Relaxed point defects in Bi14Mo5O36 (C2)

Each is one defect in a periodic cell, named by the atoms that it adds and removes. Nearby atoms may have rearranged, and its site needn't be the most stable one. Unless it was free, the lattice is the bulk crystal's, which may come from another functional.

O in place of one Bi atom (Bi27Mo10O73, charge -5), loosely relaxed in r2SCAN:
110
Lattice="1.4572 -5.6651 -8.5401 -1.4572 -5.6651 8.5401 -17.2407 -2.8326 -0.0617" pbc="T T T"
Bi -9.931 -8.579 -6.755
O -0.337 -6.506 -6.818
O -3.329 -7.878 -6.249
O -8.147 -7.399 -6.139
Bi -15.299 -8.462 -5.765
O -11.168 -7.319 -5.464
O -5.897 -6.219 -5.426
O -13.838 -6.965 -4.864
O -13.806 -9.925 -4.842
Bi -3.711 -5.869 -4.831
Bi -6.632 -8.206 -4.644
O -16.491 -7.249 -4.288
O 0.708 -7.258 -4.248
Bi -11.918 -8.507 -3.778
O -1.984 -7.072 -3.827
O -1.897 -4.207 -3.729
Bi -14.849 -11.308 -3.415
O -4.697 -7.226 -3.38
Bi -14.774 -5.608 -3.355
O -9.841 -9.079 -3.346
O -4.561 -4.515 -3.291
O -7.533 -7.041 -3.101
O -7.537 -9.996 -2.793
Bi -0.424 -5.702 -2.818
O -7.229 -4.077 -2.825
O -12.403 -5.047 -2.498
O -12.455 -10.626 -2.336
Bi -3.272 -8.639 -2.335
Bi -3.239 -2.978 -2.33
O -10.801 -7.054 -2.131
Bi -6.001 -5.63 -2.076
O -15.482 -9.358 -1.79
Bi -8.909 -8.046 -1.761
Bi -8.762 -3.018 -1.701
O -16.465 -12.47 -1.441
O -13.602 -7.38 -1.396
O -16.558 -6.666 -1.321
Mo -11.13 -5.367 -1.195
O -9.219 -5.352 -1.176
Mo -11.492 -11.078 -0.881
O -2.158 -10.57 -0.937
O -2.114 -4.885 -0.874
O -10.954 -3.556 -0.89
O -5.102 -9.181 -0.769
O -1.076 -7.678 -0.833
O -1.277 -1.864 -0.798
O -5.052 -3.662 -0.71
Mo -14.486 -8.575 -0.517
O -10.51 -9.695 -0.357
O -4.03 -6.846 -0.185
O -3.985 -1.304 -0.162
Mo -17.146 -11.508 -0.046
Mo -0.067 -2.865 0.024
O -13.261 -9.696 0.129
O -6.709 -1.576 0.25
O -6.793 -7.224 0.375
O -11.613 -5.931 0.402
O -13.532 -3.655 0.38
Mo -2.836 -11.44 0.471
Mo -2.878 -5.699 0.518
O -11.973 -11.975 0.612
O -16.03 -10.374 0.729
O -15.471 -13.089 0.82
Mo -5.634 -8.479 0.812
O -16.155 -4.629 0.759
Mo -5.622 -2.835 0.801
O -15.209 -7.731 0.893
O -0.788 -9.512 1.316
O -0.785 -3.83 1.337
O -3.817 -10.295 1.371
Bi -8.63 -11.329 1.535
O -6.69 -9.725 1.469
O -3.81 -4.559 1.49
O -6.789 -3.993 1.467
Bi -8.576 -5.713 1.61
O -1.833 -6.527 1.682
Bi -11.262 -8.592 2.041
Bi -13.949 -11.395 2.27
O -4.726 -7.888 2.262
Bi -14.004 -5.714 2.285
O -9.565 -9.842 2.689
Bi -16.749 -8.5 2.749
O -9.719 -7.178 2.798
O -9.727 -4.346 2.854
O -12.618 -9.927 3.21
O -12.652 -7.189 3.181
O -7.325 -6.185 3.203
O -12.543 -4.358 3.225
Bi -2.324 -8.524 3.365
Bi -2.357 -2.855 3.351
O -15.355 -6.965 3.615
O -15.282 -9.879 3.748
Bi -5.198 -5.864 3.755
Bi -8.093 -8.342 4.026
O -17.965 -10.099 4.231
O -0.732 -4.415 4.266
Bi -10.62 -5.457 4.553
O -3.433 -7.121 4.724
Bi -13.357 -8.632 4.783
O -3.368 -4.184 4.823
O -11.209 -8.61 5.047
O -6.123 -7.216 5.246
O -6.065 -4.463 5.25
O -8.938 -7.056 5.579
Bi -1.886 -5.693 5.703
Bi -7.466 -5.636 6.508
O -16.926 -9.359 6.768
O -11.691 -6.435 6.982
O -15.076 -7.272 7.072
Mo -16.1 -8.339 7.997

O in place of one Bi atom (Bi27Mo10O73, charge +2, atomic moments summing to 0.9 μB), loosely relaxed in r2SCAN:
110
Lattice="1.4572 -5.6651 -8.5401 -1.4572 -5.6651 8.5401 -17.2407 -2.8326 -0.0617" pbc="T T T"
O -13.708 -7.64 -7.818
Bi -9.838 -8.475 -6.714
O -0.348 -6.488 -6.74
O -3.193 -7.673 -6.389
O -8.084 -7.25 -6.068
Bi -15.447 -8.548 -5.793
O -5.867 -6.148 -5.361
O -11.074 -7.286 -5.205
Bi -6.451 -8.191 -4.795
O -13.685 -9.937 -4.711
O -13.681 -7.205 -4.728
Bi -3.658 -5.754 -4.706
O -16.438 -10.133 -4.361
O -16.468 -7.249 -4.33
Bi -12.192 -8.632 -3.967
Bi -9.295 -5.298 -3.985
O -1.966 -7.065 -3.753
O -1.883 -4.183 -3.674
Bi -14.878 -11.425 -3.382
O -4.692 -7.177 -3.328
Bi -14.901 -5.659 -3.321
O -4.589 -10.075 -3.167
O -4.605 -4.383 -3.218
O -10.503 -9.339 -3.047
O -7.619 -7.4 -2.888
O -7.683 -9.652 -2.661
Bi -0.419 -5.617 -2.741
O -7.624 -4.4 -2.586
Bi -3.237 -8.527 -2.261
O -12.603 -4.865 -2.272
Bi -3.159 -2.915 -2.289
O -7.915 -8.475 -2.057
O -12.825 -10.497 -2.015
O -12.964 -7.805 -2.047
Bi -5.849 -5.521 -1.871
O -15.324 -9.405 -1.832
O -10.281 -6.29 -1.795
O -15.469 -3.77 -1.743
Bi -8.742 -2.7 -1.65
O -16.548 -12.319 -1.473
O -16.716 -6.545 -1.485
Mo -11.499 -5.396 -0.952
Mo -14.008 -8.74 -0.855
O -2.077 -4.8 -0.895
Mo -11.639 -11.215 -0.836
O -2.086 -10.466 -0.766
O -5.234 -3.603 -0.666
O -5.19 -9.117 -0.595
O -1.142 -7.511 -0.642
Mo -14.401 -2.894 -0.595
O -1.405 -1.826 -0.629
O -4.123 -1.096 -0.376
O -10.505 -4.035 -0.303
O -4.003 -6.699 -0.214
O -10.501 -10.083 -0.143
Mo -17.166 -11.424 -0.03
Mo -0.138 -2.901 0.015
O -14.717 -7.537 0.186
O -13.254 -3.976 0.23
O -6.763 -1.395 0.266
O -13.154 -9.741 0.387
O -6.733 -6.883 0.387
O -12.017 -6.423 0.435
Mo -2.846 -11.433 0.507
Mo -2.801 -5.632 0.536
O -12.146 -12.202 0.596
O -15.932 -10.418 0.726
O -16.155 -4.777 0.785
Mo -5.66 -2.655 0.827
Mo -5.738 -8.264 0.877
O -0.755 -3.975 1.307
O -0.601 -9.524 1.409
O -3.759 -4.483 1.449
Bi -8.517 -11.163 1.549
O -3.784 -10.327 1.456
Bi -8.56 -5.599 1.602
O -6.924 -9.346 1.651
O -6.825 -3.689 1.708
O -1.872 -6.491 1.819
Bi -11.278 -8.514 1.854
Bi -13.994 -5.854 2.062
Bi -13.995 -11.433 2.271
O -4.698 -7.785 2.262
O -9.631 -7.2 2.602
Bi -16.906 -8.591 2.759
O -9.727 -9.932 2.881
O -9.777 -4.271 2.932
O -12.576 -4.406 3.041
O -12.542 -7.18 3.178
O -7.323 -6.104 3.219
O -12.536 -10.024 3.254
Bi -2.36 -8.487 3.324
Bi -2.354 -2.816 3.38
O -15.313 -7.074 3.523
O -15.263 -10.025 3.727
Bi -5.085 -5.742 3.838
Bi -7.994 -8.052 4.002
O -17.956 -10.093 4.23
O -0.736 -4.476 4.276
Bi -11.08 -5.374 4.359
Bi -13.611 -8.614 4.653
O -3.456 -7.087 4.767
O -3.384 -4.169 4.895
O -11.388 -8.996 5.281
O -6.156 -7.115 5.304
O -8.99 -6.998 5.635
Bi -1.89 -5.629 5.798
Bi -7.212 -5.703 6.681
O -12.036 -6.633 6.752
O -14.94 -7.495 6.888

O in place of one Bi atom (Bi27Mo10O73, charge -2, atomic moments summing to 0.8 μB), loosely relaxed in r2SCAN:
110
Lattice="1.4572 -5.6651 -8.5401 -1.4572 -5.6651 8.5401 -17.2407 -2.8326 -0.0617" pbc="T T T"
O -13.754 -7.607 -7.765
O -0.293 -6.487 -6.789
Bi -9.885 -8.506 -6.665
O -3.34 -7.892 -6.261
O -8.209 -7.181 -5.964
Bi -15.356 -8.522 -5.76
O -5.775 -6.14 -5.477
O -11.131 -7.202 -5.357
O -13.765 -7.037 -4.771
Bi -3.677 -5.804 -4.827
O -13.738 -9.83 -4.724
Bi -6.499 -8.183 -4.62
O -16.44 -10.059 -4.352
O -16.49 -7.199 -4.327
Bi -12.143 -8.505 -3.857
Bi -9.093 -5.483 -3.907
O -1.904 -7.05 -3.802
O -1.892 -4.131 -3.693
Bi -14.843 -11.331 -3.357
O -9.602 -8.718 -3.418
O -4.608 -7.222 -3.388
O -7.211 -10.088 -3.266
Bi -14.869 -5.633 -3.336
O -4.641 -4.421 -3.327
O -7.362 -6.887 -3.195
Bi -0.447 -5.598 -2.783
O -7.602 -4.397 -2.537
O -9.764 -9.417 -2.287
Bi -3.15 -8.574 -2.305
O -12.657 -4.87 -2.257
Bi -3.286 -2.978 -2.289
O -12.498 -10.568 -2.18
Bi -5.911 -5.733 -2.016
O -15.421 -9.317 -1.691
O -10.527 -6.565 -1.732
O -15.593 -3.812 -1.559
Bi -8.742 -2.788 -1.577
O -13.452 -7.363 -1.5
O -16.554 -12.27 -1.41
O -16.529 -6.626 -1.349
O -2.191 -4.851 -0.997
O -2.136 -10.514 -0.92
Mo -11.622 -5.516 -0.908
Mo -11.62 -11.257 -0.783
O -1.22 -1.823 -0.751
O -5.167 -9.168 -0.684
O -1.164 -7.431 -0.732
O -5.103 -3.529 -0.747
Mo -14.466 -2.863 -0.555
Mo -14.376 -8.493 -0.512
O -10.512 -4.214 -0.381
O -3.94 -6.888 -0.143
O -3.972 -1.227 -0.144
Mo -17.219 -11.339 -0.038
Mo -0.027 -2.862 0.041
O -10.563 -10.178 0.111
O -13.274 -3.921 0.235
O -13.207 -9.596 0.256
O -6.662 -6.947 0.275
O -6.751 -1.478 0.282
O -12.438 -12.229 0.495
Mo -2.797 -11.396 0.498
Mo -2.785 -5.705 0.49
O -12.06 -6.357 0.643
O -16.018 -10.345 0.8
Mo -5.679 -8.306 0.811
O -15.115 -7.604 0.848
Mo -5.667 -2.765 0.79
O -16.135 -4.754 0.965
O -0.842 -3.917 1.221
O -0.742 -9.483 1.296
O -3.76 -10.278 1.432
O -3.784 -4.597 1.402
O -6.846 -3.957 1.398
O -6.907 -9.364 1.539
Bi -8.539 -5.685 1.486
Bi -8.548 -11.223 1.551
O -1.785 -6.484 1.76
Bi -11.31 -8.49 1.974
Bi -13.99 -11.401 2.265
O -4.724 -7.83 2.274
Bi -13.94 -5.731 2.292
O -9.694 -4.299 2.689
Bi -16.788 -8.488 2.788
O -9.676 -7.148 2.779
O -9.649 -9.968 2.972
O -7.281 -6.242 3.072
O -12.571 -9.958 3.223
O -12.584 -7.206 3.247
Bi -2.35 -8.457 3.344
O -12.509 -4.243 3.285
Bi -2.303 -2.801 3.347
O -15.294 -6.956 3.668
O -15.28 -9.877 3.794
Bi -5.102 -5.789 3.753
Bi -7.966 -8.146 3.997
O -17.965 -10.034 4.241
O -17.926 -7.209 4.248
Bi -10.455 -5.353 4.496
Bi -13.509 -8.611 4.737
O -3.44 -7.015 4.721
O -3.317 -4.131 4.829
O -6.19 -7.121 5.228
O -11.359 -9.057 5.339
O -5.912 -4.436 5.329
O -9.044 -7.123 5.619
Bi -1.903 -5.646 5.762
Bi -7.358 -5.524 6.513
O -15.122 -7.508 6.799
O -11.932 -6.733 7.02

O in place of one Bi atom (Bi27Mo10O73, charge -4, atomic moments summing to 0.9 μB), loosely relaxed in r2SCAN:
110
Lattice="1.4572 -5.6651 -8.5401 -1.4572 -5.6651 8.5401 -17.2407 -2.8326 -0.0617" pbc="T T T"
Bi -9.915 -8.632 -6.759
O -0.336 -6.515 -6.814
O -3.331 -7.87 -6.251
O -8.144 -7.404 -6.162
Bi -15.313 -8.46 -5.781
O -11.187 -7.361 -5.507
O -5.899 -6.214 -5.428
O -13.85 -6.937 -4.905
O -13.815 -9.928 -4.835
Bi -3.714 -5.859 -4.82
Bi -6.631 -8.185 -4.653
O -16.484 -7.246 -4.281
O 0.696 -7.256 -4.245
Bi -11.932 -8.523 -3.804
O -1.995 -7.072 -3.824
O -1.904 -4.208 -3.733
Bi -14.88 -11.317 -3.398
O -4.705 -7.209 -3.365
Bi -14.808 -5.628 -3.362
O -9.861 -9.077 -3.343
O -4.583 -4.496 -3.293
O -7.544 -7.031 -3.103
O -7.56 -10 -2.751
Bi -0.433 -5.703 -2.81
O -7.261 -4.053 -2.825
O -12.311 -4.922 -2.544
O -12.442 -10.634 -2.329
Bi -3.277 -8.624 -2.32
Bi -3.238 -2.978 -2.326
O -10.795 -6.99 -2.165
Bi -6.016 -5.613 -2.073
O -15.483 -9.359 -1.779
Bi -8.913 -8.056 -1.778
O -15.509 -3.761 -1.74
Bi -8.732 -2.942 -1.661
O -10.189 -12.057 -1.526
O -16.449 -12.477 -1.448
O -13.631 -7.333 -1.411
O -16.556 -6.657 -1.337
Mo -11.033 -5.33 -1.175
O -9.158 -5.333 -1.138
O -2.148 -10.58 -0.95
Mo -11.481 -11.057 -0.874
O -2.122 -4.894 -0.876
O -5.12 -9.181 -0.761
O -1.066 -7.681 -0.846
O -10.906 -3.526 -0.824
O -1.28 -1.876 -0.781
O -5.061 -3.657 -0.699
Mo -14.489 -8.546 -0.524
O -10.519 -9.667 -0.316
O -4.036 -6.847 -0.182
O -3.992 -1.29 -0.164
Mo -17.139 -11.514 -0.062
Mo -0.062 -2.876 0.027
O -13.247 -9.65 0.118
O -6.719 -1.562 0.242
O -13.499 -3.717 0.344
O -6.808 -7.211 0.385
O -11.523 -5.93 0.399
Mo -2.827 -11.442 0.468
Mo -2.878 -5.706 0.521
O -12.03 -11.987 0.571
O -16.022 -10.393 0.732
O -15.402 -13.119 0.799
Mo -5.647 -8.466 0.819
O -16.158 -4.649 0.793
Mo -5.633 -2.821 0.805
O -15.233 -7.721 0.887
O -0.764 -9.543 1.296
O -0.78 -3.855 1.33
O -3.791 -10.287 1.37
Bi -8.622 -11.325 1.528
O -6.701 -9.713 1.477
O -3.801 -4.569 1.501
O -6.803 -3.973 1.473
Bi -8.584 -5.711 1.635
O -1.825 -6.545 1.677
Bi -11.237 -8.601 2.011
Bi -13.929 -11.448 2.204
O -4.737 -7.883 2.27
Bi -14.06 -5.706 2.304
O -9.566 -9.837 2.685
Bi -16.781 -8.493 2.74
O -9.731 -7.18 2.833
O -9.733 -4.343 2.886
O -12.718 -7.264 3.145
O -12.573 -9.976 3.165
O -7.333 -6.165 3.232
O -12.563 -4.392 3.241
Bi -2.373 -2.848 3.349
Bi -2.333 -8.528 3.353
O -15.353 -6.974 3.645
O -15.25 -9.816 3.784
Bi -5.2 -5.857 3.765
Bi -8.065 -8.339 4.036
O -17.941 -10.111 4.205
O -0.736 -4.416 4.264
Bi -10.621 -5.45 4.588
Bi -13.414 -8.733 4.694
O -3.419 -7.119 4.722
O -3.37 -4.177 4.837
O -11.285 -8.614 5.118
O -6.12 -7.217 5.249
O -6.065 -4.453 5.26
O -8.949 -7.057 5.592
Bi -1.905 -5.687 5.71
Bi -7.453 -5.617 6.531
O -15.066 -7.38 6.97
Mo -16.074 -8.399 7.972

O in place of one Mo atom (Bi28Mo9O73, charge +2), loosely relaxed in r2SCAN:
110
Lattice="1.4572 -5.6651 -8.5401 -1.4572 -5.6651 8.5401 -17.2407 -2.8326 -0.0617" pbc="T T T"
O -13.56 -7.74 -7.669
Bi -9.881 -8.439 -6.615
O -0.579 -6.416 -6.568
O -3.327 -7.853 -6.269
O -8.25 -7.146 -5.837
Bi -15.382 -8.578 -5.643
O -11.126 -7.179 -5.35
O -5.894 -6.145 -5.302
O -13.897 -6.955 -4.894
O -13.719 -9.907 -4.737
Bi -3.656 -5.79 -4.719
Bi -6.486 -8.148 -4.549
O -16.454 -10.153 -4.302
O -16.511 -7.288 -4.217
Bi -9.223 -5.386 -4.055
Bi -12.094 -8.566 -3.821
O -2.036 -7.126 -3.764
O -1.932 -4.211 -3.656
Bi -14.714 -11.53 -3.377
Bi -15.049 -5.587 -3.355
O -4.706 -7.15 -3.276
O -9.906 -9.027 -3.16
O -4.636 -4.426 -3.238
O -7.52 -7.103 -2.94
O -7.53 -10.025 -2.758
Bi -0.427 -5.633 -2.673
O -7.638 -4.354 -2.696
Bi -3.249 -8.573 -2.267
O -12.425 -4.801 -2.295
O -12.463 -10.447 -2.179
Bi -3.243 -2.977 -2.241
Bi -5.947 -5.584 -1.954
O -16.39 -4.054 -1.992
O -15.279 -9.227 -1.756
Bi -8.702 -2.704 -1.652
O -16.62 -12.434 -1.573
Bi -8.608 -8.481 -1.615
O -13.145 -7.367 -1.554
O -10.263 -6.65 -1.624
O -16.761 -6.682 -1.441
O -1.897 -10.682 -1.095
Mo -11.436 -11.091 -0.877
Mo -11.471 -5.547 -0.94
O -2.293 -4.962 -0.917
O -5.388 -9.199 -0.807
O -5.206 -3.429 -0.756
O -1.28 -7.651 -0.678
Mo -14.184 -8.456 -0.605
O -10.465 -4.214 -0.365
O -1.452 -1.856 -0.432
O -4.101 -7.02 -0.166
O -10.433 -9.802 -0.139
Mo -0.051 -8.745 -0.054
O -4.016 -1.04 -0.145
Mo -0.071 -2.855 0.019
O -14.319 -2.801 0.012
O -13.155 -9.598 0.314
O -12.099 -12.132 0.398
O -6.792 -7.126 0.435
O -6.789 -1.368 0.351
Mo -2.705 -11.361 0.458
Mo -2.986 -5.784 0.51
O -15.013 -7.513 0.646
O -12.076 -6.204 0.608
O -13.459 -3.616 0.589
O -16.077 -10.601 0.682
Mo -5.65 -8.406 0.833
Mo -5.716 -2.698 0.829
O -16.094 -4.781 0.867
O -3.596 -9.985 1.065
O -0.745 -9.776 1.229
O -4.017 -4.649 1.347
O -0.752 -3.925 1.276
O -6.906 -3.832 1.492
Bi -8.518 -11.243 1.6
O -6.756 -9.594 1.568
Bi -8.557 -5.596 1.592
O -1.95 -6.468 1.787
Bi -11.342 -8.452 1.951
Bi -14.146 -5.669 2.2
Bi -14.048 -11.414 2.295
O -4.771 -7.852 2.337
Bi -16.9 -8.529 2.588
O -9.658 -7.178 2.669
O -9.731 -9.921 2.896
O -9.702 -4.235 2.864
O -7.308 -6.113 3.206
O -12.493 -4.286 3.244
O -12.521 -10.05 3.282
Bi -2.361 -8.532 3.313
O -12.781 -7.298 3.25
O -15.564 -6.847 3.333
Bi -2.331 -2.748 3.354
O -17.756 -10.308 3.762
O -15.152 -9.775 3.777
Bi -5.106 -5.82 3.771
Bi -7.929 -8.113 3.972
O -17.932 -7.452 4.242
Bi -10.73 -5.3 4.489
Bi -13.55 -8.705 4.705
O -3.226 -7.018 4.824
O -3.266 -4.169 4.924
O -6.063 -7.204 5.189
O -6.032 -4.408 5.242
O -11.475 -8.961 5.325
O -8.955 -7.127 5.586
Bi -1.907 -5.566 5.806
O -14.487 -7.43 5.942
Bi -7.324 -5.56 6.576
O -11.605 -6.39 6.881

O in place of one Mo atom (Bi28Mo9O73, charge -2), loosely relaxed in r2SCAN:
110
Lattice="1.4572 -5.6651 -8.5401 -1.4572 -5.6651 8.5401 -17.2407 -2.8326 -0.0617" pbc="T T T"
O -13.258 -7.729 -8.074
O -0.354 -6.542 -6.823
Bi -9.93 -8.499 -6.623
O -3.309 -7.778 -6.273
O -8.227 -7.291 -5.983
Bi -15.432 -8.518 -5.73
O -5.921 -6.191 -5.391
O -11.084 -7.2 -5.298
O -13.816 -7.132 -5.039
O -13.913 -9.943 -4.685
Bi -3.724 -5.778 -4.742
Bi -6.552 -8.164 -4.518
O 0.587 -4.509 -4.325
O 0.665 -7.311 -4.18
Bi -9.317 -5.303 -4.045
Bi -12.188 -8.538 -3.853
O -2.03 -7.04 -3.766
O -1.955 -4.203 -3.635
Bi -14.94 -11.355 -3.334
O -4.74 -7.183 -3.332
O -4.68 -4.393 -3.254
O -10.02 -9.019 -3.215
Bi -14.832 -5.361 -3.204
O -7.558 -7.053 -2.976
O -7.62 -9.985 -2.757
Bi -0.463 -5.665 -2.777
O -7.616 -4.347 -2.592
O -12.557 -10.653 -2.274
Bi -3.247 -8.601 -2.306
O -12.471 -4.903 -2.253
Bi -3.24 -2.884 -2.283
O -10.347 -6.467 -2.219
O -15.231 -9.17 -1.884
Bi -5.932 -5.603 -1.935
Bi -8.997 -8.103 -1.626
Bi -8.721 -2.757 -1.621
O -16.628 -12.332 -1.419
O -16.573 -6.583 -1.434
O -13.096 -7.436 -1.23
Mo -11.492 -5.533 -0.857
Mo -11.575 -11.143 -0.84
O -2.187 -10.446 -0.772
O -1.319 -7.527 -0.764
O -2.11 -4.782 -0.805
O -1.314 -1.866 -0.774
O -5.198 -9.172 -0.643
O -5.206 -3.618 -0.619
Mo -14.255 -8.558 -0.526
O -10.376 -4.204 -0.469
O -10.49 -9.837 -0.331
O -4.097 -6.739 -0.21
O -4.066 -1.224 -0.224
Mo -0.068 -8.536 -0.017
Mo -0.072 -2.884 -0.004
O -13.208 -9.804 0.218
O -10.523 -6.897 0.24
O -6.897 -7.041 0.254
O -6.788 -1.418 0.267
Mo -2.897 -11.429 0.531
Mo -2.867 -5.693 0.535
O -12.632 -5.308 0.49
O -11.993 -12.075 0.644
O -16.05 -10.323 0.565
O -16.116 -4.663 0.633
Mo -5.804 -8.33 0.817
O -15.07 -7.68 0.787
Mo -5.717 -2.702 0.849
O -0.606 -9.492 1.383
O -0.661 -3.87 1.386
Bi -8.605 -11.306 1.545
O -3.847 -10.354 1.536
O -6.946 -9.482 1.533
O -3.76 -4.571 1.549
Bi -8.684 -5.648 1.583
O -6.893 -3.787 1.599
O -1.834 -6.544 1.72
Bi -11.202 -8.354 1.828
O -4.826 -7.806 2.214
Bi -14.004 -11.418 2.297
Bi -14.155 -5.705 2.294
Bi -16.879 -8.479 2.728
O -9.668 -9.898 2.765
O -9.695 -7.164 2.822
O -9.861 -4.305 2.885
O -12.729 -7.226 3.064
O -7.339 -6.2 3.141
O -12.712 -4.262 3.249
O -12.622 -10.081 3.367
Bi -2.403 -8.563 3.368
Bi -2.434 -2.866 3.375
O -15.245 -9.924 3.698
O -15.425 -7.044 3.704
Bi -5.117 -5.769 3.846
Bi -7.964 -8.113 4.022
O -0.784 -7.322 4.24
O -0.827 -4.44 4.25
Bi -13.568 -8.588 4.649
Bi -10.714 -5.287 4.631
O -3.521 -7.16 4.762
O -3.497 -4.15 4.823
O -11.356 -8.928 5.259
O -6.209 -7.122 5.285
O -6.149 -4.387 5.286
O -8.988 -7.075 5.635
Bi -1.654 -5.747 5.83
O -16.792 -9.148 6.216
Bi -7.457 -5.551 6.584
O -11.873 -6.586 6.925
O -15.126 -7.103 7.178
O -15.519 -8.105 7.948

O in place of one Mo atom (Bi28Mo9O73, charge -4), loosely relaxed in r2SCAN:
110
Lattice="1.4572 -5.6651 -8.5401 -1.4572 -5.6651 8.5401 -17.2407 -2.8326 -0.0617" pbc="T T T"
O -12.414 -7.937 -7.568
O -0.389 -6.525 -6.902
Bi -10.083 -8.395 -6.705
O -3.305 -7.806 -6.311
O -8.269 -7.29 -5.927
Bi -15.385 -8.48 -5.764
O -5.945 -6.221 -5.459
O -13.783 -7.089 -5.16
O -11.038 -7.094 -5.236
Bi -3.753 -5.786 -4.782
O -13.953 -9.824 -4.649
Bi -6.643 -8.161 -4.56
O 0.642 -4.405 -4.288
O 0.632 -7.262 -4.171
Bi -9.441 -5.325 -4.085
Bi -12.168 -8.493 -3.813
O -2.039 -7.032 -3.828
O -1.98 -4.205 -3.707
O -4.754 -7.192 -3.387
Bi -14.905 -11.259 -3.273
O -9.986 -8.946 -3.302
O -4.695 -4.43 -3.274
Bi -14.982 -5.457 -3.245
O -7.557 -7.059 -2.958
Bi -0.472 -5.707 -2.813
O -7.695 -10.014 -2.699
O -7.603 -4.357 -2.586
O -12.447 -10.606 -2.42
Bi -3.275 -8.611 -2.385
Bi -3.246 -2.932 -2.313
O -10.459 -6.554 -2.197
O -12.46 -4.849 -2.227
Bi -5.972 -5.656 -1.968
O -15.29 -9.18 -1.881
O -15.926 -4.139 -1.877
Bi -9.046 -8.168 -1.595
Bi -8.714 -2.782 -1.614
O -16.55 -12.429 -1.184
O -13.183 -7.356 -1.241
O -16.273 -6.76 -1.243
O -13.356 -12.396 -1.044
O -1.249 -7.576 -1.011
O -1.223 -1.92 -0.951
Mo -11.619 -11.185 -0.89
O -2.226 -10.475 -0.855
Mo -11.51 -5.539 -0.866
O -2.234 -4.883 -0.935
O -5.266 -9.208 -0.682
O -5.191 -3.636 -0.593
O -10.584 -9.74 -0.516
Mo -14.342 -8.477 -0.524
O -10.345 -4.255 -0.468
O -4.084 -1.219 -0.253
O -4.125 -6.86 -0.179
Mo -17.093 -5.567 -0.174
Mo -0.102 -8.509 0.001
O -13.276 -9.761 0.064
O -6.894 -7.05 0.24
O -6.813 -1.405 0.234
O -10.486 -6.902 0.295
Mo -2.942 -11.399 0.491
Mo -2.875 -5.773 0.47
O -12.617 -5.361 0.517
O -16.104 -10.288 0.623
Mo -5.83 -8.359 0.798
O -16.068 -4.545 0.833
Mo -5.749 -2.695 0.831
O -11.675 -11.792 0.874
O -14.961 -7.724 0.981
O -0.604 -3.723 1.162
O -0.759 -9.441 1.378
Bi -8.73 -11.341 1.533
O -3.897 -10.314 1.487
O -7.014 -9.49 1.478
O -1.731 -6.646 1.514
Bi -8.776 -5.684 1.573
O -3.682 -4.675 1.572
O -6.924 -3.774 1.587
Bi -11.273 -8.371 1.82
Bi -13.913 -11.517 2.116
O -4.886 -7.855 2.239
Bi -14.15 -5.652 2.297
O -9.742 -9.93 2.779
Bi -16.813 -8.414 2.778
O -9.741 -7.212 2.842
O -9.874 -4.339 2.881
O -12.7 -7.172 3.084
O -7.376 -6.257 3.114
Bi -2.395 -8.557 3.321
O -12.722 -4.192 3.256
O -12.683 -10.027 3.389
Bi -2.393 -2.882 3.355
O -15.396 -6.941 3.755
Bi -5.193 -5.802 3.8
O -15.387 -9.704 3.907
Bi -8.003 -8.153 4.013
O -0.808 -7.26 4.165
O -0.812 -4.417 4.294
Bi -10.792 -5.26 4.597
Bi -13.594 -8.541 4.685
O -3.505 -7.142 4.749
O -3.589 -4.109 4.707
O -6.205 -4.418 5.243
O -11.36 -8.936 5.282
O -6.21 -7.17 5.252
O -8.997 -7.098 5.625
Bi -1.784 -5.849 5.846
Bi -7.5 -5.559 6.573
O -11.872 -6.631 6.975
O -14.7 -7.987 8.186
